Relaxed crystal structures

Fe4Ge3As (Pm), relaxed in r2SCAN:
{"group": "Pm", "cell": {"a": 5.556, "b": 3.318, "c": 5.977, "beta": 89.61}, "sites": [["Fe", "1a", 0, 0, 0], ["Fe", "1a", 0.4944, 0, 0.8694], ["Fe", "1b", 0.0059, 0.5, 0.3662], ["Fe", "1b", 0.5206, 0.5, 0.4975], ["Ge", "1a", 0.8246, 0, 0.6103], ["Ge", "1a", 0.3106, 0, 0.2709], ["Ge", "1b", 0.1887, 0.5, 0.7535], ["As", "1b", 0.6943, 0.5, 0.1021]]}

Fe4GeAs3 (R3), relaxed in r2SCAN:
{"group": "R3", "cell": {"a": 6.521, "c": 9.54}, "sites": [["Fe", "3a", 0, 0, 0.135], ["Fe", "9b", 0.3313, 0.4327, 0.1976], ["Ge", "3a", 0, 0, 0.7631], ["As", "9b", 0.2561, 0.9089, -0.0251]]}

Fe4GeAs3 (R3), no spin, relaxed in r2SCAN:
{"group": "R3", "cell": {"a": 6.59, "c": 8.202}, "sites": [["Fe", "3a", 0, 0, 0.135], ["Fe", "9b", 0.3101, 0.4033, 0.3135], ["Ge", "3a", 0, 0, 0.8516], ["As", "9b", 0.2699, 0.8883, 0.0765]]}

Fe2CuGe2 (Pnma), relaxed in r2SCAN:
{"group": "Pnma", "cell": {"a": 6.738, "b": 5.073, "c": 7.989}, "sites": [["Fe", "8d", 0.233, -0.0027, 0.123], ["Cu", "4c", 0.9026, 0.25, 0.138], ["Ge", "4c", 0.5487, 0.25, 0.0835], ["Ge", "4c", 0.5999, 0.25, 0.639]]}
